Relaxed structures: I4/mcm Ta2Ni(110) on Aea2 Si2CN4(100)

5 cells of Ta2Ni(110) on 3 of Si2CN4(100), with [1-11] along [001]; the film is strained by +0.0% and −4.0% in the plane and +2.7% along its normal. The learned potential PET-MAD placed the film on the substrate, for up to three pairs of terminations. DFT then relaxed up to 6 Å on each side of the interface, with the rest of the substrate held and the rest of the film rigid, and the same atoms of each slab alone.

The strained slab of I4/mcm Ta2Ni(110) alone (30 Ni and 60 Ta atoms), relaxed in r2SCAN+rVV10:
90
Lattice="4.8351 0 0 -2.4176 20.9052 0 0 0 25.6" pbc="T T F"
Ta 1.077 1.839 7.017
Ta 3.615 3.152 7.017
Ta 3.495 6.02 7.017
Ta 1.198 7.333 7.017
Ta 1.077 10.2 7.017
Ta -1.22 11.514 7.017
Ta -1.341 14.382 7.017
Ta 1.198 15.695 7.017
Ta 1.077 18.562 7.017
Ta -1.22 19.877 7.017
Ta 3.555 0.405 8.074
Ta 1.138 4.586 8.073
Ta 3.555 8.767 8.073
Ta 1.138 12.948 8.073
Ta -1.28 17.129 8.073
Ni 1.138 0.405 9.137
Ni 2.347 2.495 9.141
Ni 3.555 4.585 9.137
Ni -0.071 6.676 9.141
Ni 1.138 8.767 9.137
Ni 2.347 10.857 9.141
Ni -1.28 12.948 9.137
Ni -0.071 15.038 9.141
Ni 1.138 17.129 9.137
Ni 2.346 19.219 9.141
Ta -0.071 2.495 9.896
Ta 2.346 6.676 9.896
Ta -0.071 10.857 9.896
Ta 2.346 15.038 9.897
Ta -0.071 19.219 9.896
Ta 2.388 1.074 11.34
Ta 2.306 3.916 11.339
Ta -0.03 5.255 11.339
Ta -0.112 8.097 11.339
Ta 2.388 9.437 11.34
Ta 2.305 12.278 11.339
Ta -0.03 13.617 11.34
Ta -0.112 16.459 11.339
Ta 2.388 17.799 11.34
Ta 2.306 20.64 11.339
Ta -0.071 2.495 12.736
Ta 2.347 6.676 12.736
Ta -0.071 10.857 12.736
Ta 2.347 15.038 12.736
Ta -0.071 19.219 12.736
Ni 1.137 0.405 13.574
Ni 2.345 2.495 13.573
Ni 3.555 4.586 13.574
Ni -0.072 6.676 13.573
Ni 1.137 8.767 13.574
Ni 2.345 10.858 13.573
Ni -1.28 12.948 13.574
Ni -0.072 15.039 13.573
Ni 1.137 17.129 13.574
Ni 2.345 19.22 13.573
Ta 3.556 0.406 14.387
Ta 1.139 4.587 14.387
Ta 3.556 8.768 14.387
Ta 1.139 12.949 14.387
Ta -1.279 17.13 14.387
Ta 1.093 1.823 15.773
Ta 3.591 3.168 15.774
Ta 3.51 6.004 15.773
Ta 1.174 7.349 15.774
Ta 1.093 10.185 15.773
Ta -1.244 11.53 15.774
Ta -1.325 14.366 15.773
Ta 1.174 15.711 15.774
Ta 1.093 18.547 15.773
Ta -1.244 19.892 15.774
Ta 3.553 0.405 17.107
Ta 1.135 4.586 17.107
Ta 3.553 8.767 17.107
Ta 1.135 12.948 17.107
Ta -1.283 17.129 17.107
Ni 1.136 0.403 18.032
Ni 2.345 2.494 18.036
Ni 3.553 4.584 18.032
Ni -0.073 6.675 18.036
Ni 1.136 8.765 18.032
Ni 2.345 10.856 18.036
Ni -1.282 12.946 18.032
Ni -0.073 15.037 18.036
Ni 1.136 17.127 18.032
Ni 2.345 19.218 18.036
Ta -0.071 2.494 18.52
Ta 2.347 6.676 18.52
Ta -0.071 10.857 18.52
Ta 2.347 15.038 18.52
Ta -0.071 19.219 18.52

The interface (21 C, 84 N, 30 Ni, 42 Si and 60 Ta atoms), relaxed in r2SCAN+rVV10:
237
Lattice="4.8351 0 0 -2.4176 20.9052 0 0 0 44.8" pbc="T T F"
N 4.102 2.68 7.051
N 1.685 9.649 7.051
N -0.733 16.617 7.051
N 1.886 0.836 7.477
Si 2.612 2.332 7.545
N -0.152 5.425 7.538
C -0.287 6.603 7.507
N -0.531 7.804 7.477
Si 0.195 9.3 7.545
N 2.265 12.393 7.538
C 2.13 13.571 7.507
N 1.886 14.773 7.477
Si 2.612 16.269 7.545
N -0.152 19.361 7.538
C -0.287 20.54 7.507
Si -0.022 3.79 8.067
Si 2.396 10.758 8.067
Si -0.022 17.727 8.067
N 1.663 3.497 8.344
N -0.755 10.465 8.344
N 1.663 17.433 8.344
N 4.098 3.741 9.683
N 1.68 10.709 9.683
N -0.738 17.678 9.683
Si 2.419 4.102 9.802
Si 0.001 11.07 9.802
Si 2.419 18.039 9.802
N 2.147 5.763 9.985
N -0.27 12.732 9.985
N 2.147 19.7 9.985
C 2.201 6.93 10.284
C -0.217 13.898 10.284
C 2.201 20.867 10.284
N 4.607 1.131 10.571
N 2.189 8.1 10.571
N -0.228 15.068 10.571
Si 0.004 2.788 10.91
Si 2.422 9.756 10.91
Si 0.004 16.725 10.91
N 1.672 3.189 11.07
N -0.746 10.158 11.07
N 1.672 17.126 11.07
N 4.098 3.167 12.421
N 1.681 10.136 12.421
N -0.737 17.104 12.421
Si 2.423 2.816 12.575
Si 0.005 9.784 12.575
Si 2.423 16.752 12.575
N 2.144 1.196 12.96
N -0.274 8.164 12.96
N 2.144 15.133 12.96
C 2.175 0 13.101
C -0.242 6.968 13.101
C 2.175 13.937 13.101
N -0.274 5.772 13.242
N 2.144 12.741 13.242
N -0.274 19.709 13.242
Si 0.005 4.153 13.627
Si 2.423 11.121 13.627
Si 0.005 18.09 13.627
N 1.681 3.801 13.781
N -0.737 10.769 13.781
N 1.681 17.738 13.781
N 4.098 3.801 15.144
N 1.681 10.769 15.144
N -0.737 17.738 15.144
Si 2.423 4.153 15.299
Si 0.005 11.121 15.299
Si 2.423 18.09 15.299
N 2.144 5.772 15.683
N -0.274 12.741 15.683
N 2.144 19.709 15.683
C 4.593 0 15.824
C 2.175 6.968 15.824
C -0.242 13.937 15.824
N 4.561 1.196 15.966
N 2.144 8.164 15.966
N -0.274 15.133 15.966
Si 0.005 2.816 16.35
Si 2.423 9.784 16.35
Si 0.005 16.752 16.35
N 1.681 3.167 16.505
N -0.737 10.136 16.505
N 1.681 17.104 16.505
N 4.098 3.167 17.868
N 1.681 10.136 17.868
N -0.737 17.104 17.868
Si 2.423 2.816 18.022
Si 0.005 9.784 18.022
Si 2.423 16.752 18.022
N 2.144 1.196 18.407
N -0.274 8.164 18.407
N 2.144 15.133 18.407
C 2.175 0 18.548
C -0.242 6.968 18.548
C 2.175 13.937 18.548
N -0.274 5.772 18.689
N 2.144 12.741 18.689
N -0.274 19.709 18.689
Si 0.005 4.153 19.073
Si 2.423 11.121 19.073
Si 0.005 18.09 19.073
N 1.681 3.801 19.228
N -0.737 10.769 19.228
N 1.681 17.738 19.228
N 4.149 3.819 20.598
N 1.645 10.777 20.577
N -0.763 17.733 20.607
Si 2.489 4.231 20.696
Si 2.4 18.136 20.747
Si -0.032 11.125 20.754
N 2.294 5.893 20.903
N -0.307 12.764 21.138
N 2.144 19.778 21.099
C 2.169 7.035 21.243
C 4.708 0.063 21.258
N -0.024 1.251 21.416
C -0.286 13.948 21.375
N 1.98 8.174 21.596
N -0.32 15.133 21.625
Si 0.138 2.897 21.813
Si 2.336 9.818 21.824
N -0.799 10.056 21.894
Si -0.06 16.805 21.893
N 1.79 3.329 21.959
N 1.623 17.187 21.977
N 4.279 3.298 23.346
N 1.541 10.266 23.291
N 2.483 1.143 23.398
Si 2.615 2.871 23.404
N -0.822 17.222 23.412
N 0.527 5.911 23.546
Si -0.108 9.885 23.467
N 2.128 12.925 23.494
Si 2.342 16.901 23.506
C 0.216 7.064 23.704
C 2.062 14.084 23.726
C 2.244 0.049 23.813
N 1.919 15.283 24.03
N -0.047 8.213 24.105
N -0.479 19.823 24.215
N -0.951 10.96 24.447
Si 2.191 11.402 24.422
Si 0.353 4.393 24.5
N 1.913 3.642 24.745
N 1.55 17.669 24.81
Si -0.125 18.103 24.817
Ta 1.098 7.64 26.145
Ta 1.359 15.826 26.109
Ta 3.417 3.439 26.287
Ta -0.787 11.637 26.316
Ta -1.164 20.177 26.267
Ni 2.485 18.004 26.566
Ni 1.065 3.32 26.739
Ni -0.07 5.451 26.712
Ni 1.556 11.73 26.661
Ni 3.554 7.521 26.817
Ni 0.186 13.805 26.84
Ni -1.036 15.898 26.756
Ni 2.384 1.267 26.928
Ni 2.5 9.596 26.874
Ni 1.279 20.134 26.866
Ta 2.324 5.506 27.738
Ta 2.608 13.817 27.727
Ta 0.052 18.022 27.667
Ta -0.048 1.317 27.786
Ta 0.104 9.56 27.83
Ta -0.047 4.031 29.046
Ta 0.052 6.848 29.03
Ta 2.478 16.569 28.996
Ta 2.512 19.362 29.038
Ta 2.446 2.7 29.083
Ta 2.42 8.207 29.054
Ta 2.601 11.065 29.108
Ta 0.12 12.383 29.086
Ta 0.149 15.234 29.055
Ta -0.005 20.725 29.115
Ta 0.04 1.266 30.527
Ta 2.459 5.447 30.505
Ta 0.061 9.623 30.538
Ta 2.491 13.823 30.502
Ta 0.052 17.983 30.467
Ni 2.471 1.265 31.317
Ni 1.264 3.356 31.317
Ni 0.054 5.446 31.317
Ni 3.681 7.537 31.317
Ni 2.471 9.627 31.317
Ni 1.264 11.718 31.317
Ni 0.054 13.809 31.317
Ni -1.154 15.899 31.317
Ni 2.471 17.989 31.317
Ni 1.264 20.08 31.317
Ta 3.683 3.357 32.154
Ta 1.265 7.538 32.154
Ta -1.153 11.719 32.154
Ta 1.265 15.9 32.154
Ta -1.152 20.081 32.154
Ta 3.726 0.596 33.516
Ta 1.215 1.935 33.515
Ta 1.308 4.777 33.516
Ta 3.633 6.115 33.515
Ta 3.726 8.958 33.516
Ta 1.215 10.297 33.515
Ta 1.308 13.139 33.516
Ta -1.202 14.478 33.515
Ta -1.109 17.32 33.516
Ta 1.215 18.659 33.515
Ta 3.682 3.357 34.961
Ta 1.265 7.538 34.961
Ta -1.153 11.719 34.961
Ta 1.265 15.901 34.961
Ta -1.153 20.082 34.961
Ni 2.473 1.267 35.712
Ni 1.265 3.357 35.711
Ni 0.056 5.448 35.712
Ni 3.683 7.538 35.711
Ni 2.473 9.629 35.712
Ni 1.265 11.719 35.711
Ni 0.056 13.81 35.712
Ni -1.153 15.9 35.711
Ni 2.473 17.991 35.712
Ni 1.265 20.081 35.711
Ta 0.057 1.267 36.781
Ta 2.474 5.448 36.781
Ta 0.057 9.629 36.781
Ta 2.474 13.81 36.781
Ta 0.057 17.991 36.781
Ta 2.556 2.709 37.81
Ta -0.03 4.004 37.81
Ta 0.139 6.89 37.81
Ta 2.388 8.185 37.81
Ta 2.556 11.071 37.81
Ta -0.03 12.366 37.81
Ta 0.139 15.252 37.81
Ta 2.388 16.547 37.81
Ta 2.556 19.433 37.81
Ta -0.03 20.728 37.81

The strained slab of I4/mcm Ta2Ni(110) alone (30 Ni and 60 Ta atoms), relaxed in r2SCAN+rVV10:
90
Lattice="4.8351 0 0 -2.4176 20.9052 0 0 0 25.6" pbc="T T F"
Ta 3.688 3.394 7.008
Ta 1.271 7.575 7.008
Ta -1.147 11.757 7.008
Ta 1.271 15.938 7.008
Ta -1.147 20.119 7.008
Ni 2.48 1.304 7.524
Ni 1.271 3.394 7.52
Ni 0.062 5.485 7.524
Ni 3.688 7.576 7.52
Ni 2.479 9.666 7.524
Ni 1.271 11.757 7.52
Ni 0.062 13.847 7.524
Ni -1.147 15.938 7.52
Ni 2.479 18.028 7.524
Ni 1.271 20.119 7.52
Ta 0.062 1.304 8.453
Ta 2.48 5.485 8.453
Ta 0.062 9.666 8.453
Ta 2.479 13.847 8.453
Ta 0.062 18.028 8.453
Ta 2.52 2.726 9.783
Ta 0.021 4.063 9.783
Ta 0.103 6.907 9.783
Ta 2.439 8.244 9.783
Ta 2.52 11.088 9.783
Ta 0.021 12.425 9.783
Ta 0.102 15.269 9.783
Ta 2.439 16.606 9.783
Ta 2.52 19.45 9.783
Ta 0.021 20.787 9.783
Ta 0.061 1.304 11.219
Ta 2.479 5.485 11.219
Ta 0.061 9.666 11.219
Ta 2.479 13.847 11.219
Ta 0.061 18.028 11.219
Ni 2.479 1.304 12.03
Ni 1.271 3.394 12.03
Ni 0.061 5.485 12.03
Ni 3.689 7.575 12.03
Ni 2.479 9.666 12.03
Ni 1.271 11.756 12.03
Ni 0.061 13.847 12.03
Ni -1.146 15.937 12.03
Ni 2.479 18.028 12.03
Ni 1.271 20.118 12.03
Ta 3.69 3.395 12.867
Ta 1.272 7.576 12.867
Ta -1.145 11.757 12.867
Ta 1.272 15.938 12.867
Ta -1.145 20.119 12.867
Ta 3.733 0.635 14.229
Ta 1.223 1.973 14.228
Ta 1.316 4.816 14.229
Ta 3.64 6.154 14.228
Ta 3.733 8.997 14.229
Ta 1.223 10.335 14.228
Ta 1.316 13.178 14.229
Ta -1.195 14.516 14.228
Ta -1.102 17.359 14.229
Ta 1.223 18.697 14.228
Ta 3.69 3.396 15.674
Ta 1.272 7.577 15.674
Ta -1.145 11.758 15.674
Ta 1.272 15.939 15.674
Ta -1.145 20.12 15.674
Ni 2.481 1.305 16.425
Ni 1.272 3.396 16.424
Ni 0.063 5.487 16.425
Ni 3.69 7.577 16.424
Ni 2.481 9.668 16.425
Ni 1.272 11.758 16.424
Ni 0.063 13.849 16.425
Ni -1.145 15.939 16.424
Ni 2.481 18.03 16.425
Ni 1.272 20.12 16.424
Ta 0.064 1.306 17.494
Ta 2.481 5.487 17.494
Ta 0.064 9.668 17.494
Ta 2.481 13.849 17.494
Ta 0.064 18.03 17.494
Ta 2.564 2.748 18.523
Ta -0.023 4.043 18.523
Ta 0.146 6.929 18.523
Ta 2.395 8.224 18.523
Ta 2.564 11.11 18.523
Ta -0.023 12.405 18.523
Ta 0.146 15.291 18.523
Ta 2.395 16.586 18.523
Ta 2.564 19.472 18.523
Ta -0.023 20.767 18.523

The interface (21 C, 84 N, 30 Ni, 42 Si and 60 Ta atoms), relaxed in r2SCAN+rVV10:
237
Lattice="4.8351 0 0 -2.4176 20.9052 0 0 0 44.8" pbc="T T F"
N 4.102 2.68 6.773
N 1.685 9.649 6.773
N -0.733 16.617 6.773
N 1.886 0.836 7.199
C -0.287 6.603 7.229
N -0.531 7.804 7.199
C 2.13 13.571 7.229
N 1.886 14.773 7.199
C -0.287 20.54 7.229
Si 2.612 2.332 7.267
N -0.152 5.425 7.26
Si 0.195 9.3 7.267
N 2.265 12.393 7.26
Si 2.612 16.269 7.267
N -0.152 19.361 7.26
Si -0.022 3.79 7.789
Si 2.396 10.758 7.789
Si -0.022 17.727 7.789
N 1.663 3.497 8.066
N -0.755 10.465 8.066
N 1.663 17.433 8.066
N 4.098 3.741 9.405
N 1.68 10.709 9.405
N -0.738 17.678 9.405
Si 2.419 4.102 9.524
Si 0.001 11.07 9.524
Si 2.419 18.039 9.524
N 2.147 5.763 9.707
N -0.27 12.732 9.707
N 2.147 19.7 9.707
C 2.201 6.93 10.006
C -0.217 13.898 10.006
C 2.201 20.867 10.006
N 4.607 1.131 10.293
N 2.189 8.1 10.293
N -0.228 15.068 10.293
Si 0.004 2.788 10.632
Si 2.422 9.756 10.632
Si 0.004 16.725 10.632
N 1.672 3.189 10.792
N -0.746 10.158 10.792
N 1.672 17.126 10.792
N 4.098 3.167 12.143
N 1.681 10.136 12.143
N -0.737 17.104 12.143
Si 2.423 2.816 12.297
Si 0.005 9.784 12.297
Si 2.423 16.752 12.297
N 2.144 1.196 12.682
N -0.274 8.164 12.682
N 2.144 15.133 12.682
C 2.175 0 12.823
C -0.242 6.968 12.823
C 2.175 13.937 12.823
N -0.274 5.772 12.964
N 2.144 12.741 12.964
N -0.274 19.709 12.964
Si 0.005 4.153 13.349
Si 2.423 11.121 13.349
Si 0.005 18.09 13.349
N 1.681 3.801 13.503
N -0.737 10.769 13.503
N 1.681 17.738 13.503
N 4.098 3.801 14.866
N 1.681 10.769 14.866
N -0.737 17.738 14.866
Si 2.423 4.153 15.021
Si 0.005 11.121 15.021
Si 2.423 18.09 15.021
N 2.144 5.772 15.405
N -0.274 12.741 15.405
N 2.144 19.709 15.405
C 4.593 0 15.546
C 2.175 6.968 15.546
C -0.242 13.937 15.546
N 4.561 1.196 15.688
N 2.144 8.164 15.688
N -0.274 15.133 15.688
Si 0.005 2.816 16.072
Si 2.423 9.784 16.072
Si 0.005 16.752 16.072
N 1.681 3.167 16.227
N -0.737 10.136 16.227
N 1.681 17.104 16.227
N 4.098 3.167 17.59
N 1.681 10.136 17.59
N -0.737 17.104 17.59
Si 2.423 2.816 17.744
Si 0.005 9.784 17.744
Si 2.423 16.752 17.744
N 2.144 1.196 18.129
N -0.274 8.164 18.129
N 2.144 15.133 18.129
C 2.175 0 18.27
C -0.242 6.968 18.27
C 2.175 13.937 18.27
N -0.274 5.772 18.411
N 2.144 12.741 18.411
N -0.274 19.709 18.411
Si 0.005 4.153 18.796
Si 2.423 11.121 18.796
Si 0.005 18.09 18.796
N 1.681 3.801 18.95
N -0.737 10.769 18.95
N 1.681 17.738 18.95
N 4.061 3.764 20.299
N 1.643 10.754 20.294
N -0.692 17.73 20.299
Si 2.483 18.15 20.441
Si 2.384 4.134 20.499
Si -0.017 11.173 20.454
N 2.243 19.8 20.743
N -0.243 12.825 20.794
N 2.131 5.783 20.87
C -0.137 13.999 21.049
C 4.562 0.04 21.099
C 2.15 6.968 21.103
N -0.075 15.175 21.314
N 2.118 8.153 21.357
N 4.408 1.182 21.466
Si 0.134 16.841 21.532
Si -0.093 2.847 21.591
Si 2.351 9.838 21.568
N 1.607 3.116 21.707
N -0.809 10.228 21.663
N 1.805 17.209 21.712
N 3.938 3.418 23.018
N 1.572 10.35 23.026
N -0.575 17.428 22.975
N -0.268 6.144 23.178
Si -0.103 10.068 23.214
Si 2.635 16.967 23.224
Si 2.303 3.019 23.313
C -0.29 7.308 23.462
N 0.213 20.112 23.621
N 2.737 15.325 23.684
N -0.39 8.473 23.837
N 2.069 12.98 23.792
C 2.351 14.18 23.986
Si -0.198 4.633 24.054
Si 0.265 18.41 24.123
C 2.533 0.259 24.349
N 2.244 1.55 24.349
N 1.449 4.138 24.272
N -0.904 10.992 24.42
Si 2.22 11.277 24.377
N 1.861 17.808 24.491
Ni 3.964 1.158 25.716
Ni 1.609 13.463 25.73
Ni 2.82 15.583 25.734
Ni 1.72 5.202 25.815
Ni -0.926 9.409 25.771
Ni 0.353 11.466 25.811
Ni 0.408 3.281 25.855
Ni 2.705 7.362 25.901
Ni -1.14 17.973 25.863
Ni 0.19 19.984 25.857
Ta 1.558 1.271 26.558
Ta 1.332 17.64 26.583
Ta 3.982 5.249 26.723
Ta 1.594 9.571 26.727
Ta -0.799 13.643 26.745
Ta 1.563 20.589 27.94
Ta 3.948 2.508 28.005
Ta 1.502 6.7 28.025
Ta -0.837 8.009 28.016
Ta 1.474 15.028 27.969
Ta -0.935 16.39 28.005
Ta -0.96 19.253 28.044
Ta 1.62 3.868 28.093
Ta -0.943 10.844 28.062
Ta 1.56 12.203 28.068
Ta 1.529 1.087 29.394
Ta -0.89 13.63 29.442
Ta 1.48 17.801 29.404
Ta 3.96 5.272 29.472
Ta 1.527 9.445 29.456
Ni 3.946 1.077 30.224
Ni 2.715 15.724 30.244
Ni -0.919 17.807 30.232
Ni 0.313 19.903 30.225
Ni 0.321 3.169 30.253
Ni 1.537 5.269 30.262
Ni 2.735 7.359 30.261
Ni -0.89 9.441 30.253
Ni 0.311 11.536 30.266
Ni 1.519 13.635 30.252
Ta 2.731 3.174 31.076
Ta 0.313 7.355 31.076
Ta 2.73 11.536 31.076
Ta 0.313 15.717 31.076
Ta -2.105 19.898 31.076
Ta 2.688 0.411 32.477
Ta 0.351 1.758 32.478
Ta 0.271 4.592 32.477
Ta 2.769 5.939 32.478
Ta 2.688 8.773 32.477
Ta 0.351 10.12 32.478
Ta 0.271 12.954 32.477
Ta 2.769 14.301 32.478
Ta 2.688 17.136 32.477
Ta 0.351 18.482 32.478
Ta 2.732 3.175 33.839
Ta 0.314 7.356 33.839
Ta 2.732 11.537 33.839
Ta 0.314 15.718 33.839
Ta -2.103 19.899 33.839
Ni 3.939 1.084 34.713
Ni 0.314 3.174 34.712
Ni 1.521 5.265 34.713
Ni 2.732 7.355 34.712
Ni -0.896 9.446 34.713
Ni 0.314 11.536 34.712
Ni 1.521 13.627 34.713
Ni 2.732 15.717 34.712
Ni -0.896 17.808 34.713
Ni 0.314 19.898 34.712
Ta 1.522 1.083 35.5
Ta 3.939 5.264 35.5
Ta 1.522 9.445 35.5
Ta -0.896 13.626 35.5
Ta 1.522 17.807 35.5
Ta 3.911 2.495 36.933
Ta 1.548 3.854 36.936
Ta 1.494 6.676 36.933
Ta -0.869 8.035 36.936
Ta -0.924 10.857 36.933
Ta 1.548 12.216 36.936
Ta 1.493 15.038 36.933
Ta -0.869 16.397 36.936
Ta -0.924 19.219 36.933
Ta 1.548 20.578 36.936
Ta 1.516 1.086 38.083
Ta 3.934 5.267 38.083
Ta 1.516 9.448 38.083
Ta -0.901 13.629 38.083
Ta 1.517 17.81 38.083

The strained slab of I4/mcm Ta2Ni(110) alone (30 Ni and 60 Ta atoms), relaxed in r2SCAN+rVV10:
90
Lattice="4.8351 0 0 -2.4176 20.9052 0 0 0 25.6" pbc="T T F"
Ni 3.948 1.091 6.701
Ni 0.322 3.181 6.697
Ni 1.53 5.272 6.701
Ni 2.739 7.362 6.697
Ni -0.887 9.453 6.701
Ni 0.322 11.543 6.697
Ni 1.53 13.634 6.701
Ni 2.739 15.724 6.697
Ni -0.887 17.815 6.701
Ni 0.322 19.905 6.697
Ta 1.53 1.091 7.525
Ta 3.948 5.272 7.525
Ta 1.53 9.453 7.525
Ta -0.887 13.634 7.525
Ta 1.53 17.815 7.525
Ta 3.905 2.509 8.84
Ta 1.574 3.854 8.84
Ta 1.488 6.689 8.84
Ta -0.843 8.035 8.84
Ta -0.93 10.871 8.84
Ta 1.574 12.216 8.84
Ta 1.488 15.052 8.84
Ta -0.843 16.397 8.84
Ta -0.93 19.233 8.84
Ta 1.574 20.578 8.84
Ta 1.531 1.091 10.249
Ta 3.949 5.272 10.249
Ta 1.531 9.453 10.249
Ta -0.886 13.634 10.249
Ta 1.531 17.815 10.249
Ni 3.949 1.09 11.061
Ni 0.322 3.181 11.063
Ni 1.531 5.271 11.061
Ni 2.74 7.362 11.063
Ni -0.886 9.452 11.061
Ni 0.322 11.543 11.063
Ni 1.531 13.633 11.061
Ni 2.74 15.724 11.063
Ni -0.886 17.814 11.061
Ni 0.323 19.905 11.063
Ta 2.74 3.181 11.886
Ta 0.323 7.362 11.886
Ta 2.74 11.543 11.886
Ta 0.323 15.724 11.886
Ta -2.095 19.905 11.886
Ta 2.698 0.418 13.287
Ta 0.361 1.764 13.287
Ta 0.281 4.599 13.287
Ta 2.779 5.945 13.287
Ta 2.698 8.78 13.287
Ta 0.361 10.126 13.287
Ta 0.281 12.961 13.287
Ta 2.779 14.307 13.287
Ta 2.698 17.142 13.287
Ta 0.361 18.488 13.287
Ta 2.742 3.181 14.649
Ta 0.324 7.362 14.649
Ta 2.742 11.543 14.649
Ta 0.324 15.725 14.649
Ta -2.094 19.906 14.649
Ni 3.949 1.09 15.523
Ni 0.324 3.18 15.522
Ni 1.531 5.272 15.523
Ni 2.742 7.361 15.522
Ni -0.886 9.453 15.523
Ni 0.324 11.542 15.522
Ni 1.531 13.634 15.523
Ni 2.742 15.723 15.522
Ni -0.886 17.815 15.523
Ni 0.324 19.904 15.522
Ta 1.532 1.09 16.31
Ta 3.949 5.271 16.31
Ta 1.532 9.452 16.31
Ta -0.886 13.633 16.31
Ta 1.532 17.814 16.31
Ta 3.921 2.501 17.743
Ta 1.558 3.861 17.746
Ta 1.503 6.683 17.743
Ta -0.86 8.042 17.746
Ta -0.914 10.863 17.743
Ta 1.558 12.223 17.746
Ta 1.503 15.045 17.743
Ta -0.86 16.404 17.746
Ta -0.914 19.226 17.743
Ta 1.558 20.585 17.746
Ta 1.526 1.093 18.892
Ta 3.944 5.274 18.892
Ta 1.526 9.455 18.892
Ta -0.891 13.636 18.892
Ta 1.526 17.817 18.892
